Relaxed structures from a DFT study of these cases:
- MoCl5 adsorbed on a full inhibitor layer of (dimethylamino)trimethylsilane (bound by SiMe3(NMe2) + H* → SiC3H9* + C2H7N; 2.5 per nm²) on amorphous Si2N2O with 1.7 NH2, 3.4 OH and 3.4 NH per nm²
- the reaction N-H* + MoCl5 → N-MoCl4* + HCl at a full inhibitor layer of (dimethylamino)trimethylsilane (bound by SiMe3(NMe2) + H* → SiC3H9* + C2H7N; 2.5 per nm²) on amorphous Si2N2O with 1.7 NH2, 3.4 OH and 3.4 NH per nm²
- the reaction O-[C3H9Si]* + MoCl5 → O-MoCl4* + [C3H9Si]Cl at a full inhibitor layer of (dimethylamino)trimethylsilane (bound by SiMe3(NMe2) + H* → SiC3H9* + C2H7N; 2.5 per nm²) on amorphous Si2N2O with 1.7 NH2, 3.4 OH and 3.4 NH per nm²
- the reaction O-H* + MoCl5 → O-MoCl4* + HCl at a full inhibitor layer of (dimethylamino)trimethylsilane (bound by SiMe3(NMe2) + H* → SiC3H9* + C2H7N; 2.5 per nm²) on amorphous Si2N2O with 1.7 NH2, 3.4 OH and 3.4 NH per nm²
- MoCl5 adsorbed on a full inhibitor layer of (dimethylamino)trimethylsilane (bound by SiMe3(NMe2) + H* → SiC3H9* + C2H7N; 2.5 per nm²), less one molecule per cell, on amorphous Si2N2O with 1.7 NH2, 3.4 OH and 3.4 NH per nm²
- the reaction O-H* + MoCl5 → O-MoCl4* + HCl at a full inhibitor layer of (dimethylamino)trimethylsilane (bound by SiMe3(NMe2) + H* → SiC3H9* + C2H7N; 2.5 per nm²), less one molecule per cell, on amorphous Si2N2O with 1.7 NH2, 3.4 OH and 3.4 NH per nm²
- the reaction N-H* + MoCl5 → N-MoCl4* + HCl at a full inhibitor layer of (dimethylamino)trimethylsilane (bound by SiMe3(NMe2) + H* → SiC3H9* + C2H7N; 2.5 per nm²), less one molecule per cell, on amorphous Si2N2O with 1.7 NH2, 3.4 OH and 3.4 NH per nm²
- the reaction O-[C3H9Si]* + MoCl5 → O-MoCl4* + [C3H9Si]Cl at a full inhibitor layer of (dimethylamino)trimethylsilane (bound by SiMe3(NMe2) + H* → SiC3H9* + C2H7N; 2.5 per nm²), less one molecule per cell, on amorphous Si2N2O with 1.7 NH2, 3.4 OH and 3.4 NH per nm²

They can include metastable forms and reference structures, such as a clean host or a free molecule. Learned potentials proposed many of the starting structures, and made any amorphous part.

A slab (C9Cl5H48MoN38O18Si38, net moment 1.4 μB), relaxed in r2SCAN+rVV10 with the first 43 atoms held:
157
Lattice="10.922 0 0 0.0679 10.7905 0 0 0 30" pbc="T T F"
H 0.708 9.594 6
H 10.115 7.177 6.79
N 0.896 10.101 6.853
H 7.609 5.787 6.981
H 4.85 7.588 7.139
H 3.106 3.447 7.18
H 0.412 4.178 7.151
H 6.426 8.573 7.28
H 3.903 5.499 7.486
H 7.761 3.693 7.649
O 9.733 1.228 7.785
H 4.053 0.94 7.923
N 7.094 8.241 7.956
Si 10.594 10.637 7.956
N 2.712 3.195 8.079
Si 4.576 6.609 8.206
Si 7.427 6.565 8.23
Si 10.137 7.73 8.165
N 9.49 9.339 8.226
N 7.232 0.273 8.261
Si 1.631 9.395 8.302
H 3.095 9.39 8.338
N 7.762 3.069 8.437
Si 1.142 3.917 8.402
H 6.286 0.528 8.525
Si 8.35 1.501 8.583
N 0.922 7.84 8.628
Si 3.59 1.934 8.909
Si 7.85 9.495 8.861
N 6.018 6.035 9.082
N 8.939 6.819 9.06
N 0.775 10.541 9.269
N 3.588 7.161 9.469
O 0.424 2.97 9.571
N 1.164 5.246 9.554
Si 1.85 6.815 9.665
O 4.874 2.335 9.835
O 2.588 1.441 10.069
Si 8.107 3.356 10.133
N 8.503 1.684 10.305
N 9.365 4.446 10.44
Si 9.002 6.091 10.548
Si 0.161 4.258 10.594
Si 1.451 0.449 10.617
N 7.66 9.651 10.614
Si 6.163 5.466 10.734
N 6.687 3.829 10.948
Si 3.833 7.175 11.18
Si 7.762 0.539 11.257
Si 5.56 2.575 11.3
O 10.34 6.625 11.271
N 2.099 7.262 11.34
O 2.443 10.034 11.252
N 7.526 6.307 11.387
O 4.792 5.89 11.493
N 0.433 1.039 11.913
N 6.272 1.107 11.962
O 4.408 8.384 12.094
Si 1.799 8.788 12.057
N 0.13 9.121 12.114
O 4.619 3.401 12.316
N 0.43 4.023 12.322
Si 7.96 9.193 12.339
N 8.794 10.715 12.527
Si 10.425 7.636 12.551
Si 10.462 10.626 12.73
Si 0.856 2.427 12.88
Si 8.012 6.391 13.034
N 8.829 7.898 12.978
N 2.485 2.25 13.277
N 6.652 9.308 13.446
Si 5.95 0.169 13.455
Si 3.704 3.383 13.634
Si 3.998 8.97 13.612
Si 10.769 5.07 13.716
N 0.379 6.739 13.687
N 2.321 8.685 13.689
N 4.341 10.663 13.693
N 9.012 5.148 13.752
O 3.219 4.805 14.226
Si 3.285 1.114 14.327
O 0.04 2.165 14.296
N 6.869 6.399 14.272
O 10.638 10.525 14.377
O 6.615 1.011 14.687
Si 1.376 7.694 14.744
Si 6.417 8.025 14.715
N 4.389 2.375 14.839
O 6.818 3.687 14.851
N 4.744 8.154 14.887
Si 7.747 5.014 14.982
N 0.634 4.576 15.162
Si 0.398 0.893 15.257
H 4.171 7.435 15.326
N 2.071 0.551 15.355
Si 6.004 2.373 15.379
Si 2.242 5.045 15.54
H 10.785 9.135 15.461
H 0.262 3.773 15.645
N 2.347 6.733 15.77
O 0.495 8.513 15.856
H 2.343 10.54 15.939
O 7.216 8.315 16.082
H 7.953 0.284 16.337
N 8.396 5.076 16.539
H 9.087 5.785 16.742
H 2.146 7.002 16.727
O 10.772 1.052 16.753
O 2.71 4.318 16.91
H 4.945 10.199 17.024
N 6.104 2.402 17.074
H 4.95 6.512 17.13
H 9.239 10.213 17.26
C 8.217 10.587 17.29
H 7.823 4.896 17.35
H 7.013 2.501 17.504
H 5.637 4.905 17.459
Si 7.117 9.129 17.515
H 5.564 1.731 17.603
H 2.841 1.481 17.794
C 5.337 9.596 17.849
C 5.015 5.707 17.862
H 4.693 8.719 17.944
H 8.09 0.538 18.085
H 0.554 3.72 18.056
H 2.445 10.596 18.149
Si 0.4 1.27 18.315
Si 3.373 4.967 18.299
C 2.215 0.851 18.427
H 9.87 3.232 18.6
H 8.872 7.822 18.624
C 10.94 3.042 18.723
H 2.418 7.279 18.682
H 1.16 6.039 18.805
H 5.503 6.098 18.757
H 5.243 10.176 18.771
C 7.826 8.046 18.855
C 2.21 6.259 19.018
H 7.303 7.098 18.98
H 4.292 2.867 19.248
H 10.614 9.87 19.2
C 10.489 0.121 19.525
H 2.549 0.954 19.462
C 3.63 3.662 19.591
H 9.444 0.354 19.725
H 0.283 3.297 19.751
H 7.812 8.566 19.817
H 2.697 3.22 19.939
Cl 7.53 4.115 19.993
H 2.319 6.269 20.106
H 4.111 4.145 20.446
H 0.111 0.195 20.472
Cl 6.508 1.129 20.543
Mo 7.355 2.735 21.878
Cl 9.555 2.824 22.201
Cl 5.964 4.226 22.8
Cl 7.071 1.336 23.69

A slab (C9Cl5H48MoN38O18Si38, net moment 1.4 μB), relaxed in r2SCAN+rVV10 with the first 43 atoms held:
157
Lattice="10.922 0 0 0.0679 10.7905 0 0 0 30" pbc="T T F"
H 0.708 9.594 6
H 10.115 7.177 6.79
N 0.896 10.101 6.853
H 7.609 5.787 6.981
H 4.85 7.588 7.139
H 3.106 3.447 7.18
H 0.412 4.178 7.151
H 6.426 8.573 7.28
H 3.903 5.499 7.486
H 7.761 3.693 7.649
O 9.733 1.228 7.785
H 4.053 0.94 7.923
N 7.094 8.241 7.956
Si 10.594 10.637 7.956
N 2.712 3.195 8.079
Si 4.576 6.609 8.206
Si 7.427 6.565 8.23
Si 10.137 7.73 8.165
N 9.49 9.339 8.226
N 7.232 0.273 8.261
Si 1.631 9.395 8.302
H 3.095 9.39 8.338
N 7.762 3.069 8.437
Si 1.142 3.917 8.402
H 6.286 0.528 8.525
Si 8.35 1.501 8.583
N 0.922 7.84 8.628
Si 3.59 1.934 8.909
Si 7.85 9.495 8.861
N 6.018 6.035 9.082
N 8.939 6.819 9.06
N 0.775 10.541 9.269
N 3.588 7.161 9.469
O 0.424 2.97 9.571
N 1.164 5.246 9.554
Si 1.85 6.815 9.665
O 4.874 2.335 9.835
O 2.588 1.441 10.069
Si 8.107 3.356 10.133
N 8.503 1.684 10.305
N 9.365 4.446 10.44
Si 9.002 6.091 10.548
Si 0.161 4.258 10.594
Si 1.451 0.448 10.616
N 7.661 9.65 10.613
Si 6.163 5.465 10.733
N 6.687 3.828 10.948
Si 3.831 7.174 11.18
Si 7.764 0.536 11.255
Si 5.561 2.573 11.299
O 10.339 6.625 11.273
N 2.098 7.263 11.341
O 2.442 10.034 11.253
N 7.527 6.307 11.386
O 4.792 5.889 11.493
N 0.435 1.04 11.914
N 6.269 1.102 11.956
O 4.404 8.381 12.098
Si 1.798 8.789 12.058
N 0.13 9.123 12.12
O 4.622 3.397 12.32
N 0.433 4.024 12.321
Si 7.961 9.192 12.337
N 8.793 10.716 12.531
Si 10.426 7.636 12.552
Si 10.46 10.629 12.733
Si 0.86 2.428 12.878
Si 8.013 6.393 13.031
N 8.83 7.898 12.98
N 2.487 2.25 13.283
Si 5.947 0.161 13.445
N 6.649 9.302 13.442
Si 3.708 3.382 13.639
Si 3.995 8.967 13.616
Si 10.771 5.07 13.715
N 0.38 6.738 13.688
N 2.318 8.686 13.692
N 4.339 10.66 13.695
N 9.014 5.147 13.752
O 3.225 4.805 14.232
Si 3.285 1.112 14.332
O 0.04 2.172 14.293
N 6.867 6.397 14.266
O 10.636 10.535 14.383
O 6.62 1.003 14.673
Si 1.374 7.694 14.746
Si 6.411 8.021 14.71
N 4.394 2.371 14.846
O 6.806 3.691 14.825
N 4.741 8.153 14.892
Si 7.743 5.011 14.971
N 0.632 4.579 15.165
Si 0.396 0.905 15.261
H 4.173 7.435 15.339
N 2.069 0.555 15.36
Si 6.017 2.366 15.361
H 10.792 9.148 15.447
Si 2.241 5.047 15.542
H 0.276 3.758 15.63
N 2.343 6.734 15.776
O 0.487 8.516 15.85
H 2.338 10.545 15.947
O 7.201 8.303 16.085
H 8.03 0.239 16.256
N 8.377 5.064 16.541
H 9.103 5.746 16.719
H 2.136 6.996 16.734
O 10.767 1.091 16.752
O 2.711 4.319 16.908
H 5.514 4.974 16.959
H 4.984 10.271 17.041
N 6.181 2.392 17.055
H 9.297 10.157 17.2
C 8.287 10.564 17.223
H 7.741 5.018 17.326
H 5.033 6.641 17.336
H 7.119 2.546 17.402
Si 7.145 9.15 17.497
H 5.756 1.642 17.583
C 5.105 5.627 17.732
H 2.833 1.409 17.799
C 5.394 9.691 17.872
H 8.195 0.54 17.996
H 4.721 8.845 18.037
H 0.628 3.746 18.066
H 2.364 10.548 18.166
Si 0.384 1.299 18.322
Si 3.468 4.924 18.27
C 2.181 0.812 18.438
H 9.915 3.305 18.564
H 5.801 5.634 18.574
H 8.85 7.761 18.581
C 0.053 3.085 18.717
H 2.529 7.248 18.659
C 7.832 8.062 18.844
H 5.364 10.31 18.775
H 1.33 5.99 19.005
H 7.238 7.163 19.01
H 4.297 2.754 19.142
C 2.392 6.243 19.067
H 10.487 9.941 19.221
C 10.429 0.196 19.541
H 2.523 0.907 19.471
C 3.71 3.587 19.528
H 9.407 0.499 19.767
H 0.297 3.322 19.755
H 7.886 8.6 19.795
H 2.762 3.206 19.908
H 2.645 6.306 20.129
Cl 7.3 2.971 20.277
H 4.261 4.02 20.368
H 0.07 0.247 20.478
Cl 9.656 5.831 21.089
Cl 6.412 5.831 21.429
Mo 8.167 4.353 21.833
Cl 9.827 2.791 22.253
Cl 7.52 4.214 23.968

A slab (C9H48N38O18Si38), relaxed in r2SCAN+rVV10 with the first 43 atoms held:
151
Lattice="10.922 0 0 0.0679 10.7905 0 0 0 27.5" pbc="T T F"
H 0.708 9.594 6
H 10.115 7.177 6.79
N 0.896 10.101 6.853
H 7.609 5.787 6.981
H 4.85 7.588 7.139
H 3.106 3.447 7.18
H 0.412 4.178 7.151
H 6.426 8.573 7.28
H 3.903 5.499 7.486
H 7.761 3.693 7.649
O 9.733 1.228 7.785
H 4.053 0.94 7.923
N 7.094 8.241 7.956
Si 10.594 10.637 7.956
N 2.712 3.195 8.079
Si 4.576 6.609 8.206
Si 7.427 6.565 8.23
Si 10.137 7.73 8.165
N 9.49 9.339 8.226
N 7.232 0.273 8.261
Si 1.631 9.395 8.302
H 3.095 9.39 8.338
N 7.762 3.069 8.437
Si 1.142 3.917 8.402
H 6.286 0.528 8.525
Si 8.35 1.501 8.583
N 0.922 7.84 8.628
Si 3.59 1.934 8.909
Si 7.85 9.495 8.861
N 6.018 6.035 9.082
N 8.939 6.819 9.06
N 0.775 10.541 9.269
N 3.588 7.161 9.469
O 0.424 2.97 9.571
N 1.164 5.246 9.554
Si 1.85 6.815 9.665
O 4.874 2.335 9.835
O 2.588 1.441 10.069
Si 8.107 3.356 10.133
N 8.503 1.684 10.305
N 9.365 4.446 10.44
Si 9.002 6.091 10.548
Si 0.161 4.258 10.594
Si 1.45 0.448 10.611
N 7.657 9.651 10.613
Si 6.163 5.465 10.729
N 6.687 3.829 10.95
Si 3.834 7.174 11.178
Si 7.766 0.533 11.251
Si 5.563 2.573 11.298
O 10.339 6.62 11.278
N 2.1 7.261 11.343
O 2.444 10.038 11.258
N 7.526 6.308 11.386
O 4.793 5.888 11.495
N 0.433 1.039 11.912
N 6.273 1.109 11.962
O 4.409 8.379 12.098
Si 1.8 8.789 12.055
N 0.131 9.121 12.113
O 4.62 3.398 12.32
N 0.43 4.022 12.326
Si 7.963 9.198 12.326
Si 10.425 7.638 12.549
N 8.789 10.724 12.538
Si 10.453 10.626 12.721
Si 0.855 2.424 12.877
Si 8.01 6.399 13.027
N 8.83 7.902 12.979
N 2.484 2.251 13.28
Si 5.957 0.168 13.446
N 6.651 9.306 13.439
Si 3.703 3.383 13.633
Si 4.003 8.972 13.61
Si 10.765 5.071 13.712
N 0.377 6.739 13.689
N 2.325 8.684 13.69
N 4.346 10.665 13.69
N 9.009 5.151 13.751
O 3.217 4.801 14.24
Si 3.288 1.111 14.32
O 0.047 2.161 14.303
N 6.865 6.404 14.266
O 10.643 10.515 14.371
O 6.616 1.006 14.69
Si 1.38 7.691 14.738
Si 6.42 8.035 14.7
N 4.384 2.377 14.848
O 6.808 3.691 14.841
N 4.748 8.168 14.899
Si 7.738 5.017 14.966
Si 0.406 0.878 15.244
N 0.621 4.58 15.168
N 2.078 0.536 15.347
H 4.179 7.444 15.333
Si 6.003 2.372 15.363
Si 2.23 5.043 15.541
H 10.79 9.128 15.456
H 0.272 3.748 15.617
N 2.347 6.73 15.774
O 0.502 8.512 15.857
H 2.339 10.484 15.874
O 7.227 8.322 16.071
H 7.877 0.315 16.44
N 8.371 5.079 16.539
O 10.784 1.031 16.748
H 9.049 5.806 16.727
H 2.12 7.001 16.724
O 2.683 4.316 16.924
N 6.132 2.394 17.07
H 5.01 6.404 17.105
H 4.954 10.135 17.159
H 9.232 10.238 17.249
H 7.737 4.983 17.319
H 7.079 2.39 17.426
C 8.202 10.572 17.354
Si 7.147 9.074 17.53
H 5.606 1.683 17.562
H 5.628 4.802 17.566
H 2.843 1.569 17.755
C 5.02 5.65 17.894
H 4.738 8.63 18.041
C 5.379 9.51 17.95
H 2.581 10.648 18.075
H 8.094 0.472 18.199
Si 0.431 1.147 18.308
H 0.398 3.617 18.297
Si 3.343 4.97 18.304
C 2.275 0.88 18.38
H 8.951 7.738 18.528
H 1.151 6.111 18.735
H 2.453 7.308 18.679
H 9.754 2.962 18.764
H 5.482 6.092 18.78
C 7.911 7.939 18.803
C 10.833 2.839 18.89
H 7.393 6.984 18.889
H 10.832 9.616 18.934
H 5.324 10.065 18.892
C 2.197 6.294 18.999
H 4.225 2.877 19.298
H 2.608 0.983 19.416
C 10.727 10.596 19.407
C 3.564 3.68 19.622
H 9.683 10.724 19.689
H 7.923 8.407 19.792
H 0.15 3.009 19.942
H 2.621 3.246 19.954
H 2.258 6.29 20.09
H 0.401 10.579 20.325
H 4.028 4.168 20.485

A slab (C9Cl5H48MoN38O18Si38, net moment 1 μB), relaxed in r2SCAN+rVV10 with the first 43 atoms held:
157
Lattice="10.922 0 0 0.0679 10.7905 0 0 0 30" pbc="T T F"
H 0.708 9.594 6
H 10.115 7.177 6.79
N 0.896 10.101 6.853
H 7.609 5.787 6.981
H 4.85 7.588 7.139
H 3.106 3.447 7.18
H 0.412 4.178 7.151
H 6.426 8.573 7.281
H 3.903 5.499 7.486
H 7.761 3.693 7.649
O 9.733 1.228 7.785
H 4.053 0.94 7.923
N 7.094 8.241 7.956
Si 10.594 10.637 7.956
N 2.712 3.195 8.079
Si 4.576 6.609 8.206
Si 7.427 6.565 8.23
Si 10.137 7.73 8.165
N 9.49 9.339 8.226
N 7.232 0.273 8.261
Si 1.631 9.395 8.302
H 3.095 9.39 8.338
N 7.762 3.069 8.437
Si 1.142 3.917 8.402
H 6.286 0.528 8.525
Si 8.35 1.501 8.583
N 0.922 7.84 8.628
Si 3.59 1.934 8.909
Si 7.85 9.495 8.861
N 6.018 6.035 9.082
N 8.939 6.819 9.06
N 0.775 10.541 9.269
N 3.588 7.161 9.469
O 0.424 2.97 9.571
N 1.164 5.246 9.554
Si 1.85 6.815 9.665
O 4.874 2.335 9.835
O 2.588 1.441 10.069
Si 8.107 3.356 10.133
N 8.503 1.684 10.305
N 9.365 4.446 10.44
Si 9.002 6.091 10.548
Si 0.161 4.258 10.594
Si 1.433 0.471 10.61
N 7.671 9.645 10.622
Si 6.167 5.47 10.738
N 6.684 3.828 10.953
Si 3.835 7.186 11.16
O 2.432 10.053 11.242
Si 7.775 0.527 11.257
Si 5.552 2.575 11.299
O 10.334 6.62 11.298
N 2.094 7.262 11.338
N 7.536 6.305 11.391
O 4.801 5.915 11.507
N 0.431 1.067 11.913
N 6.246 1.08 11.933
O 4.403 8.439 12.012
Si 1.773 8.802 12.008
N 0.112 9.136 12.099
O 4.59 3.409 12.302
N 0.443 4.041 12.335
Si 7.972 9.189 12.344
Si 10.419 7.655 12.559
N 8.788 10.723 12.559
Si 10.466 10.653 12.753
Si 0.855 2.438 12.911
Si 8.041 6.388 13.033
N 8.833 7.899 13.004
N 2.488 2.262 13.324
Si 5.929 0.101 13.386
Si 3.989 8.958 13.543
N 6.647 9.255 13.457
N 2.32 8.693 13.633
Si 3.728 3.384 13.658
Si 10.782 5.07 13.744
N 0.359 6.77 13.732
N 4.338 10.628 13.734
N 9.024 5.146 13.788
N 6.849 6.358 14.219
O 0.028 2.19 14.322
O 3.305 4.807 14.345
Si 3.284 1.107 14.366
O 10.739 10.562 14.361
O 6.805 3.575 14.475
O 6.683 0.907 14.591
H 4.306 7.004 14.667
Si 1.416 7.722 14.679
Si 6.358 7.946 14.706
N 4.659 7.954 14.723
N 4.453 2.34 14.815
Si 7.629 4.925 14.884
Si 6.102 2.304 15.212
N 0.706 4.555 15.157
Si 0.4 0.927 15.32
H 7.829 0.004 15.44
N 2.085 0.612 15.43
Si 2.27 5.023 15.639
H 0.289 3.795 15.672
O 0.719 8.74 15.825
N 2.193 6.745 15.874
H 3.07 7.134 16.218
O 6.895 8.143 16.213
H 2.395 10.777 16.195
Cl 8.613 10.347 16.441
N 7.699 4.83 16.55
O 10.85 1.197 16.838
N 6.554 2.173 16.84
H 7.62 3.899 16.946
Cl 9.915 6.721 16.868
O 2.826 4.348 16.987
H 6.939 1.274 17.101
H 4.769 6.3 17.144
H 4.171 1.586 17.186
H 8.138 5.503 17.151
H 4.034 7.931 17.263
H 9.846 3.957 17.373
Mo 0.722 8.07 17.52
H 5.983 2.54 17.58
H 5.455 10.411 17.627
C 4.715 7.223 17.722
H 2.538 1.486 17.778
Si 6.334 8.112 17.777
H 0.594 4.099 17.905
H 5.836 4.557 17.939
C 3.533 1.84 18.026
Cl 2.442 9.569 18.125
C 10.549 3.67 18.155
Si 10.521 1.826 18.354
Si 3.483 3.655 18.362
C 5.96 9.825 18.398
H 8.048 2.034 18.583
H 4.32 7.004 18.713
H 6.839 10.373 18.73
C 5.195 4.287 18.776
H 3.882 1.288 18.902
H 7.358 6.145 18.919
Cl 1.516 6.553 18.988
C 7.402 7.23 19.021
H 8.44 7.539 19.05
Cl 10.288 9.124 18.979
H 8.566 0.43 19.128
C 8.838 1.48 19.081
H 10.211 4.154 19.076
H 5.267 9.744 19.242
H 5.699 3.511 19.366
H 5.123 5.16 19.422
H 1.786 1.356 19.613
C 0.717 1.265 19.744
H 0.503 0.238 20.029
H 1.511 3.863 19.975
C 2.594 3.925 19.985
H 6.96 7.469 19.995
H 8.9 1.85 20.11
H 2.884 4.872 20.438
H 0.433 1.899 20.591
H 2.962 3.131 20.643

A slab (C9Cl4H47MoN38O18Si38, net moment 1 μB), relaxed in r2SCAN+rVV10 with the first 43 atoms held:
155
Lattice="10.922 0 0 0.0679 10.7905 0 0 0 30" pbc="T T F"
H 0.708 9.594 6
H 10.115 7.177 6.79
N 0.896 10.101 6.853
H 7.609 5.787 6.981
H 4.85 7.588 7.139
H 3.106 3.447 7.18
H 0.412 4.178 7.151
H 6.426 8.573 7.281
H 3.903 5.499 7.486
H 7.761 3.693 7.649
O 9.733 1.228 7.785
H 4.053 0.94 7.923
N 7.094 8.241 7.956
Si 10.594 10.637 7.956
N 2.712 3.195 8.079
Si 4.576 6.609 8.206
Si 7.427 6.565 8.23
Si 10.137 7.73 8.165
N 9.49 9.339 8.226
N 7.232 0.273 8.261
Si 1.631 9.395 8.302
H 3.095 9.39 8.338
N 7.762 3.069 8.437
Si 1.142 3.917 8.402
H 6.286 0.528 8.525
Si 8.35 1.501 8.583
N 0.922 7.84 8.628
Si 3.59 1.934 8.909
Si 7.85 9.495 8.861
N 6.018 6.035 9.082
N 8.939 6.819 9.06
N 0.775 10.541 9.269
N 3.588 7.161 9.469
O 0.424 2.97 9.571
N 1.164 5.246 9.554
Si 1.85 6.815 9.665
O 4.874 2.335 9.835
O 2.588 1.441 10.069
Si 8.107 3.356 10.133
N 8.503 1.684 10.305
N 9.365 4.446 10.44
Si 9.002 6.091 10.548
Si 0.161 4.258 10.594
Si 1.443 0.463 10.608
N 7.651 9.65 10.613
Si 6.17 5.47 10.737
N 6.683 3.83 10.953
Si 7.762 0.535 11.25
Si 3.841 7.182 11.162
O 2.45 10.048 11.239
Si 5.549 2.579 11.303
O 10.341 6.603 11.296
N 2.103 7.253 11.342
N 7.536 6.306 11.4
O 4.803 5.908 11.509
N 0.443 1.053 11.912
N 6.253 1.1 11.952
O 4.41 8.425 12.032
Si 1.791 8.796 12.005
N 0.128 9.12 12.058
O 4.585 3.403 12.312
N 0.42 4.022 12.34
Si 7.974 9.204 12.325
Si 10.428 7.652 12.542
N 8.797 10.728 12.525
Si 10.464 10.628 12.709
Si 0.844 2.42 12.923
Si 8.038 6.415 13.042
N 8.844 7.916 12.983
N 2.477 2.263 13.345
Si 5.955 0.145 13.43
N 6.661 9.297 13.44
N 2.333 8.684 13.64
Si 4.007 8.974 13.557
Si 3.725 3.378 13.67
Si 10.76 5.06 13.734
N 0.357 6.756 13.719
N 4.348 10.645 13.748
N 9.002 5.164 13.814
O 10.928 2.123 14.326
N 6.866 6.445 14.253
O 10.705 10.463 14.318
Si 3.276 1.108 14.385
O 3.305 4.803 14.356
O 6.764 3.636 14.509
O 6.689 0.936 14.646
H 4.403 7.047 14.691
Si 1.422 7.695 14.661
Si 6.412 8.058 14.714
N 4.44 2.345 14.842
N 4.704 8.014 14.765
Si 7.588 4.986 14.911
N 0.699 4.522 15.127
Si 6.101 2.329 15.235
Si 0.358 0.817 15.272
N 2.053 0.589 15.429
H 0.277 3.769 15.648
Si 2.251 4.996 15.634
O 0.666 8.66 15.82
N 2.203 6.726 15.871
H 3.107 7.093 16.169
O 7.023 8.402 16.187
H 2.365 10.725 16.169
N 7.58 4.964 16.587
O 10.654 0.876 16.751
N 6.559 2.263 16.872
H 7.585 4.044 17.017
O 2.746 4.306 16.998
H 4.9 6.326 17.014
Cl 10.073 6.461 16.991
H 6.802 1.335 17.183
H 4.184 1.594 17.235
H 9.658 3.642 17.162
H 8.02 5.669 17.151
H 4.076 7.914 17.193
Mo 0.781 7.979 17.502
H 6.003 2.714 17.578
C 4.81 7.236 17.608
H 5.406 10.476 17.64
Si 6.378 8.209 17.721
H 2.531 1.426 17.758
H 0.359 3.814 17.829
H 8.265 0.256 18.048
C 3.502 1.817 18.049
C 10.297 3.377 18.005
H 5.705 4.609 18.068
Cl 2.444 9.55 18.085
Si 10.333 1.539 18.245
Si 3.369 3.625 18.392
C 5.866 9.856 18.412
H 4.471 6.973 18.608
C 8.66 0.939 18.799
H 8.5 7.364 18.849
H 3.832 1.275 18.938
H 7.961 1.764 18.933
H 9.885 3.879 18.886
C 5.041 4.31 18.878
Cl 10.286 8.992 18.93
H 6.661 10.417 18.895
H 7.141 6.247 19.009
Cl 1.716 6.559 19.005
C 7.426 7.3 18.972
H 5.093 9.667 19.162
H 1.6 1.387 19.527
H 5.542 3.541 19.478
H 4.919 5.174 19.531
H 8.728 0.393 19.74
C 0.556 1.141 19.66
H 1.306 3.812 19.887
H 7.185 7.729 19.95
H 0.492 0.103 19.972
C 2.388 3.82 19.977
H 0.177 1.756 20.486
H 2.679 4.723 20.512
H 2.67 2.971 20.608
